Relaxed structures from a DFT study of CHCHO adsorbed on Mo(111)

They can include metastable forms and reference structures, such as a clean host or a free molecule. Learned potentials proposed many of the starting structures, and made any amorphous part.

A slab (C2H2Mo84O), relaxed in rev-vdW-DF2 with the first 42 atoms held:
89
Lattice="11.7814 0 0 -5.8907 10.203 0 0 0 25" pbc="T T F"
Mo 9.257 0.486 6
Mo 1.683 1.943 6
Mo 5.891 3.401 6
Mo -1.683 4.859 6
Mo 2.525 6.316 6
Mo 6.732 7.774 6
Mo -0.841 9.231 6
Mo 6.732 0.972 6.909
Mo -0.841 2.429 6.909
Mo 3.366 3.887 6.909
Mo 7.574 5.344 6.909
Mo 0 6.802 6.909
Mo 4.208 8.26 6.909
Mo -3.366 9.717 6.909
Mo 0 0 7.818
Mo 4.208 1.458 7.818
Mo 8.415 2.915 7.818
Mo 0.842 4.373 7.818
Mo 5.049 5.83 7.818
Mo -2.525 7.288 7.818
Mo 1.683 8.745 7.818
Mo 9.257 0.486 8.727
Mo 1.683 1.943 8.727
Mo 5.891 3.401 8.727
Mo -1.683 4.859 8.727
Mo 2.525 6.316 8.727
Mo 6.732 7.774 8.727
Mo -0.841 9.231 8.727
Mo 6.732 0.972 9.636
Mo -0.841 2.429 9.636
Mo 3.366 3.887 9.636
Mo 7.574 5.344 9.636
Mo 0 6.802 9.636
Mo 4.208 8.26 9.636
Mo -3.366 9.717 9.636
Mo 0 0 10.545
Mo 4.208 1.458 10.545
Mo 8.415 2.915 10.545
Mo 0.842 4.373 10.545
Mo 5.049 5.83 10.545
Mo -2.525 7.288 10.545
Mo 1.683 8.745 10.545
Mo 9.257 0.486 11.46
Mo 1.677 1.946 11.464
Mo 5.891 3.408 11.461
Mo -1.682 4.859 11.471
Mo 2.523 6.316 11.472
Mo 6.733 7.772 11.472
Mo -0.844 9.224 11.462
Mo 6.721 0.968 12.317
Mo -0.847 2.434 12.397
Mo 3.362 3.877 12.402
Mo 7.574 5.333 12.411
Mo 0.002 6.802 12.412
Mo 4.202 8.249 12.398
Mo -3.365 9.717 12.402
Mo 4.211 1.454 13.26
Mo 8.397 2.904 13.301
Mo 0.836 4.375 13.302
Mo 5.041 5.832 13.303
Mo -2.532 7.282 13.304
Mo 1.67 8.757 13.3
Mo -5.888 10.198 13.292
Mo 9.265 0.48 14.195
Mo 5.864 3.384 14.248
Mo 1.694 1.94 14.274
Mo -1.705 4.849 14.29
Mo 2.506 6.33 14.293
Mo 6.721 7.766 14.288
Mo -0.86 9.244 14.253
Mo 6.722 0.968 14.992
Mo -0.876 2.419 15.021
Mo 3.367 3.857 15.029
Mo 7.566 5.303 15.039
Mo 0.003 6.827 15.039
Mo 4.174 8.275 15.031
Mo -3.35 9.738 15.031
Mo 0.825 4.372 15.741
Mo 5.035 5.83 15.741
Mo -2.536 7.272 15.744
Mo 5.887 10.199 15.734
Mo 8.374 2.829 15.797
Mo 1.676 8.836 15.799
Mo 4.206 1.449 15.863
C 7.398 0.847 17.066
H 8.375 0.657 17.544
O 5.126 1.274 17.665
C 6.365 1.04 17.989
H 6.549 1.003 19.078

A slab (C2H2Mo84O), relaxed in rev-vdW-DF2 with the first 42 atoms held:
89
Lattice="11.7814 0 0 -5.8907 10.203 0 0 0 25" pbc="T T F"
Mo 9.257 0.486 6
Mo 1.683 1.943 6
Mo 5.891 3.401 6
Mo -1.683 4.859 6
Mo 2.525 6.316 6
Mo 6.732 7.774 6
Mo -0.841 9.231 6
Mo 6.732 0.972 6.909
Mo -0.841 2.429 6.909
Mo 3.366 3.887 6.909
Mo 7.574 5.344 6.909
Mo 0 6.802 6.909
Mo 4.208 8.26 6.909
Mo -3.366 9.717 6.909
Mo 0 0 7.818
Mo 4.208 1.458 7.818
Mo 8.415 2.915 7.818
Mo 0.842 4.373 7.818
Mo 5.049 5.83 7.818
Mo -2.525 7.288 7.818
Mo 1.683 8.745 7.818
Mo 9.257 0.486 8.727
Mo 1.683 1.943 8.727
Mo 5.891 3.401 8.727
Mo -1.683 4.859 8.727
Mo 2.525 6.316 8.727
Mo 6.732 7.774 8.727
Mo -0.841 9.231 8.727
Mo 6.732 0.972 9.636
Mo -0.841 2.429 9.636
Mo 3.366 3.887 9.636
Mo 7.574 5.344 9.636
Mo 0 6.802 9.636
Mo 4.208 8.26 9.636
Mo -3.366 9.717 9.636
Mo 0 0 10.545
Mo 4.208 1.458 10.545
Mo 8.415 2.915 10.545
Mo 0.842 4.373 10.545
Mo 5.049 5.83 10.545
Mo -2.525 7.288 10.545
Mo 1.683 8.745 10.545
Mo 9.258 0.482 11.462
Mo 1.685 1.943 11.466
Mo 5.888 3.407 11.472
Mo -1.69 4.864 11.453
Mo 2.528 6.314 11.47
Mo 6.729 7.774 11.47
Mo -0.84 9.236 11.466
Mo 6.733 0.971 12.403
Mo -0.837 2.419 12.368
Mo 3.366 3.888 12.415
Mo 7.554 5.355 12.383
Mo -0.001 6.814 12.383
Mo 4.214 8.245 12.396
Mo -3.368 9.715 12.404
Mo 0.002 -0.001 13.292
Mo 4.204 1.463 13.306
Mo 8.402 2.916 13.285
Mo 0.836 4.373 13.298
Mo 5.065 5.82 13.318
Mo -2.538 7.296 13.287
Mo 1.67 8.73 13.292
Mo -1.71 4.87 14.108
Mo 9.246 0.462 14.258
Mo 1.693 1.967 14.272
Mo 5.913 3.398 14.284
Mo 2.523 6.288 14.275
Mo 6.78 7.769 14.301
Mo -0.862 9.232 14.27
Mo 6.748 0.963 15.032
Mo -0.853 2.43 14.983
Mo -0.014 6.798 15.046
Mo 4.213 8.246 15.013
Mo -3.387 9.752 15.041
Mo 3.35 3.877 15.055
Mo 7.57 5.322 15.113
Mo 11.767 -0.001 15.743
Mo 1.701 8.762 15.743
Mo 4.207 1.467 15.755
Mo 8.509 2.888 15.774
Mo 0.605 4.438 15.8
Mo 5.004 5.844 15.766
Mo -2.484 7.304 15.816
O 8.551 4.612 16.945
C -0.967 5.772 16.917
C -2.329 5.592 17.348
H -0.471 6.372 17.71
H -2.608 5.961 18.348

A slab (C2H2Mo84O), relaxed in rev-vdW-DF2 with the first 42 atoms held:
89
Lattice="11.7814 0 0 -5.8907 10.203 0 0 0 25" pbc="T T F"
Mo 9.257 0.486 6
Mo 1.683 1.943 6
Mo 5.891 3.401 6
Mo -1.683 4.859 6
Mo 2.525 6.316 6
Mo 6.732 7.774 6
Mo -0.841 9.231 6
Mo 6.732 0.972 6.909
Mo -0.841 2.429 6.909
Mo 3.366 3.887 6.909
Mo 7.574 5.344 6.909
Mo 0 6.802 6.909
Mo 4.208 8.26 6.909
Mo -3.366 9.717 6.909
Mo 0 0 7.818
Mo 4.208 1.458 7.818
Mo 8.415 2.915 7.818
Mo 0.842 4.373 7.818
Mo 5.049 5.83 7.818
Mo -2.525 7.288 7.818
Mo 1.683 8.745 7.818
Mo 9.257 0.486 8.727
Mo 1.683 1.943 8.727
Mo 5.891 3.401 8.727
Mo -1.683 4.859 8.727
Mo 2.525 6.316 8.727
Mo 6.732 7.774 8.727
Mo -0.841 9.231 8.727
Mo 6.732 0.972 9.636
Mo -0.841 2.429 9.636
Mo 3.366 3.887 9.636
Mo 7.574 5.344 9.636
Mo 0 6.802 9.636
Mo 4.208 8.26 9.636
Mo -3.366 9.717 9.636
Mo 0 0 10.545
Mo 4.208 1.458 10.545
Mo 8.415 2.915 10.545
Mo 0.842 4.373 10.545
Mo 5.049 5.83 10.545
Mo -2.525 7.288 10.545
Mo 1.683 8.745 10.545
Mo -0.841 9.227 11.448
Mo 9.251 0.484 11.464
Mo 1.686 1.945 11.463
Mo 5.892 3.396 11.466
Mo -1.677 4.865 11.464
Mo 2.523 6.317 11.471
Mo 6.733 7.773 11.457
Mo 6.728 0.954 12.415
Mo -0.843 2.426 12.39
Mo 3.359 3.891 12.394
Mo 7.574 5.341 12.398
Mo 0.008 6.805 12.406
Mo 4.204 8.252 12.394
Mo -3.363 9.704 12.391
Mo 11.773 0.005 13.278
Mo 4.209 1.449 13.29
Mo 8.41 2.92 13.291
Mo 0.836 4.382 13.302
Mo 5.043 5.824 13.292
Mo -2.509 7.281 13.305
Mo 1.663 8.73 13.289
Mo 9.25 0.464 14.269
Mo 1.691 1.952 14.275
Mo 5.864 3.407 14.266
Mo -1.693 4.87 14.267
Mo 2.502 6.362 14.315
Mo 6.716 7.765 14.251
Mo -0.832 9.244 14.302
Mo -0.851 2.424 15.008
Mo 3.352 3.89 15.019
Mo 7.56 5.36 15.024
Mo 4.238 8.246 15.02
Mo -3.434 9.686 15.009
Mo 6.814 1.042 15.07
Mo -0.024 6.697 15.137
Mo 11.768 0.006 15.745
Mo 4.167 1.418 15.726
Mo 5.044 5.819 15.748
Mo 8.442 2.929 15.754
Mo 0.858 4.294 15.772
Mo -2.58 7.327 15.783
Mo 1.674 8.725 15.805
C -0.273 9.717 16.378
H 5.764 0.478 16.995
O -0.835 7.402 16.988
C -0.067 8.556 17.227
H 0.154 8.677 18.299

A slab (C2H2Mo84O), relaxed in rev-vdW-DF2 with the first 42 atoms held:
89
Lattice="11.7814 0 0 -5.8907 10.203 0 0 0 25" pbc="T T F"
Mo 9.257 0.486 6
Mo 1.683 1.943 6
Mo 5.891 3.401 6
Mo -1.683 4.859 6
Mo 2.525 6.316 6
Mo 6.732 7.774 6
Mo -0.841 9.231 6
Mo 6.732 0.972 6.909
Mo -0.841 2.429 6.909
Mo 3.366 3.887 6.909
Mo 7.574 5.344 6.909
Mo 0 6.802 6.909
Mo 4.208 8.26 6.909
Mo -3.366 9.717 6.909
Mo 0 0 7.818
Mo 4.208 1.458 7.818
Mo 8.415 2.915 7.818
Mo 0.842 4.373 7.818
Mo 5.049 5.83 7.818
Mo -2.525 7.288 7.818
Mo 1.683 8.745 7.818
Mo 9.257 0.486 8.727
Mo 1.683 1.943 8.727
Mo 5.891 3.401 8.727
Mo -1.683 4.859 8.727
Mo 2.525 6.316 8.727
Mo 6.732 7.774 8.727
Mo -0.841 9.231 8.727
Mo 6.732 0.972 9.636
Mo -0.841 2.429 9.636
Mo 3.366 3.887 9.636
Mo 7.574 5.344 9.636
Mo 0 6.802 9.636
Mo 4.208 8.26 9.636
Mo -3.366 9.717 9.636
Mo 0 0 10.545
Mo 4.208 1.458 10.545
Mo 8.415 2.915 10.545
Mo 0.842 4.373 10.545
Mo 5.049 5.83 10.545
Mo -2.525 7.288 10.545
Mo 1.683 8.745 10.545
Mo 9.257 0.484 11.473
Mo 1.687 1.948 11.464
Mo 5.891 3.401 11.465
Mo -1.684 4.859 11.468
Mo 2.52 6.318 11.471
Mo 6.726 7.77 11.452
Mo -0.836 9.23 11.467
Mo 6.738 0.964 12.4
Mo -0.843 2.422 12.406
Mo 3.366 3.887 12.404
Mo 7.58 5.322 12.366
Mo -0.008 6.799 12.415
Mo 4.186 8.249 12.388
Mo -3.36 9.722 12.365
Mo 11.772 0.004 13.291
Mo 4.202 1.458 13.293
Mo 8.412 2.928 13.303
Mo 0.831 4.381 13.305
Mo 5.035 5.824 13.299
Mo -2.535 7.278 13.302
Mo 1.697 8.732 13.311
Mo 6.721 7.77 14.091
Mo 9.276 0.467 14.293
Mo 1.669 1.958 14.27
Mo 5.873 3.398 14.272
Mo -1.703 4.882 14.285
Mo 2.53 6.31 14.296
Mo -0.833 9.217 14.273
Mo 6.734 0.966 15.022
Mo -0.838 2.428 15.039
Mo 3.358 3.885 15.039
Mo -3.373 9.714 14.989
Mo 7.543 5.352 15.065
Mo -0.034 6.81 15.054
Mo 4.237 8.241 15.099
Mo 4.205 1.45 15.741
Mo 8.417 2.868 15.749
Mo 0.831 4.377 15.752
Mo 5.105 5.786 15.783
Mo -2.688 7.352 15.799
Mo 1.645 8.734 15.761
Mo -5.827 10.194 15.771
O 5.52 8.41 16.937
C 7.078 6.501 16.962
C 6.573 7.725 17.433
H 7.637 6.011 17.785
H 6.914 8.14 18.393

A slab (C2H2Mo84O), relaxed in rev-vdW-DF2 with the first 42 atoms held:
89
Lattice="11.7814 0 0 -5.8907 10.203 0 0 0 25" pbc="T T F"
Mo 9.257 0.486 6
Mo 1.683 1.943 6
Mo 5.891 3.401 6
Mo -1.683 4.859 6
Mo 2.525 6.316 6
Mo 6.732 7.774 6
Mo -0.841 9.231 6
Mo 6.732 0.972 6.909
Mo -0.841 2.429 6.909
Mo 3.366 3.887 6.909
Mo 7.574 5.344 6.909
Mo 0 6.802 6.909
Mo 4.208 8.26 6.909
Mo -3.366 9.717 6.909
Mo 0 0 7.818
Mo 4.208 1.458 7.818
Mo 8.415 2.915 7.818
Mo 0.842 4.373 7.818
Mo 5.049 5.83 7.818
Mo -2.525 7.288 7.818
Mo 1.683 8.745 7.818
Mo 9.257 0.486 8.727
Mo 1.683 1.943 8.727
Mo 5.891 3.401 8.727
Mo -1.683 4.859 8.727
Mo 2.525 6.316 8.727
Mo 6.732 7.774 8.727
Mo -0.841 9.231 8.727
Mo 6.732 0.972 9.636
Mo -0.841 2.429 9.636
Mo 3.366 3.887 9.636
Mo 7.574 5.344 9.636
Mo 0 6.802 9.636
Mo 4.208 8.26 9.636
Mo -3.366 9.717 9.636
Mo 0 0 10.545
Mo 4.208 1.458 10.545
Mo 8.415 2.915 10.545
Mo 0.842 4.373 10.545
Mo 5.049 5.83 10.545
Mo -2.525 7.288 10.545
Mo 1.683 8.745 10.545
Mo 9.251 0.489 11.449
Mo 1.678 1.941 11.465
Mo 5.894 3.398 11.466
Mo -1.684 4.855 11.466
Mo 2.524 6.32 11.457
Mo 6.729 7.777 11.466
Mo -0.841 9.237 11.466
Mo 6.734 0.976 12.405
Mo -0.856 2.422 12.414
Mo 3.371 3.874 12.387
Mo 7.565 5.343 12.398
Mo -0.001 6.799 12.396
Mo 4.2 8.259 12.392
Mo -3.361 9.711 12.395
Mo 11.766 0.001 13.294
Mo 4.217 1.454 13.303
Mo 8.405 2.9 13.286
Mo 0.837 4.373 13.285
Mo 5.047 5.826 13.284
Mo -2.529 7.287 13.292
Mo 1.668 8.762 13.301
Mo 9.261 0.502 14.303
Mo 1.694 1.919 14.262
Mo 5.937 3.385 14.3
Mo -1.712 4.855 14.271
Mo 2.518 6.298 14.25
Mo 6.734 7.802 14.282
Mo -0.835 9.226 14.274
Mo 3.365 3.876 15.001
Mo 7.545 5.386 15.022
Mo 0.012 6.799 15.019
Mo 4.178 8.191 15.01
Mo -3.367 9.701 15.032
Mo 6.628 0.93 15.138
Mo -0.786 2.526 15.067
Mo 5.029 5.816 15.746
Mo -2.531 7.284 15.746
Mo 5.844 10.178 15.732
Mo 4.132 1.479 15.773
Mo 8.385 2.906 15.799
Mo 0.863 4.396 15.755
Mo 1.724 8.697 15.782
C 9.653 1.132 16.381
O 7.444 0.233 16.988
H 10.585 1.401 17.005
C 8.47 1.167 17.227
H 8.555 1.403 18.299
